Relaxed structures: I4/mmm Sr3Ti2O7(001) on Amm2 BaTiO3(100)

1 cell of Sr3Ti2O7(001) on 1 of BaTiO3(100), with [100] along [011]; the film is strained by +3.1% and +2.9% in the plane and −1.6% along its normal. The learned potential PET-MAD placed the film on the substrate, for up to three pairs of terminations. DFT then relaxed up to 6 Å on each side of the interface, with the rest of the substrate held and the rest of the film rigid, and the same atoms of each slab alone.

The interface (5 Ba, 29 O, 6 Sr and 9 Ti atoms), relaxed in r2SCAN+rVV10:
49
Lattice="4.0134 0 0 0.0106 4.0134 0 0 0 50.4" pbc="T T F"
O 2.067 2.065 6.515
Ba 0.015 4.011 6.563
O 2.048 0.068 8.422
O 0.071 2.046 8.422
Ti 1.984 1.973 8.407
Ba 0.006 0.003 10.458
O 2.067 2.062 10.45
O 2.055 0.081 12.42
Ti 1.97 1.965 12.42
O 0.087 2.055 12.42
Ba 0.005 0.005 14.406
O 2.067 2.062 14.406
O 2.055 0.081 16.392
Ti 1.97 1.965 16.392
O 0.087 2.055 16.392
Ba 0.005 0.005 18.377
O 2.067 2.062 18.377
O 2.055 0.088 20.364
Ti 1.963 1.958 20.365
O 0.093 2.055 20.364
Ba 0.003 0.003 22.349
O 2.071 2.067 22.341
Ti 1.961 1.957 24.334
O 2.058 0.089 24.36
O 0.093 2.058 24.36
O 2.111 2.107 26.239
Sr 3.993 3.982 26.239
O 2.062 0.087 28.157
Ti 1.965 1.96 28.16
O 0.092 2.063 28.157
Sr 0.002 0.002 30.044
O 2.093 2.09 30.071
O 2.06 0.054 31.986
O 0.059 2.06 31.985
Ti 2.066 2.061 32.02
Sr 0.053 0.053 33.723
O 2.065 2.061 33.941
O 0.054 0.055 36.182
Sr 2.065 2.06 36.4
Ti 0.054 0.054 38.103
O 2.06 0.053 38.137
O 0.057 2.061 38.136
O 0.022 0.035 40.044
Sr 2.119 2.089 40.024
Ti 0.158 0.125 42.021
O 2.048 0.067 41.976
O 0.088 2.048 41.977
Sr 2.189 2.122 43.655
O 3.997 0.022 43.887

The strained slab of I4/mmm Sr3Ti2O7(001) alone (14 O, 6 Sr and 4 Ti atoms), relaxed in r2SCAN+rVV10:
24
Lattice="4.0134 0 0 0.0106 4.0134 0 0 0 30.72" pbc="T T F"
O 2.117 2.115 6.531
Sr 3.99 3.985 6.767
O 2.042 0.071 8.446
O 0.072 2.046 8.447
Ti 1.988 1.986 8.403
Sr 0.016 0.021 10.396
O 2.089 2.088 10.374
O 2.062 0.059 12.285
O 0.061 2.064 12.284
Ti 2.068 2.065 12.319
Sr 0.056 0.058 14.022
O 2.067 2.066 14.239
O 0.056 0.06 16.48
Sr 2.067 2.065 16.698
Ti 0.056 0.059 18.401
O 2.062 0.058 18.436
O 0.059 2.066 18.435
O 0.024 0.04 20.343
Sr 2.121 2.094 20.323
Ti 0.16 0.129 22.32
O 2.05 0.072 22.274
O 0.09 2.053 22.276
Sr 2.191 2.127 23.954
O 4 0.027 24.186
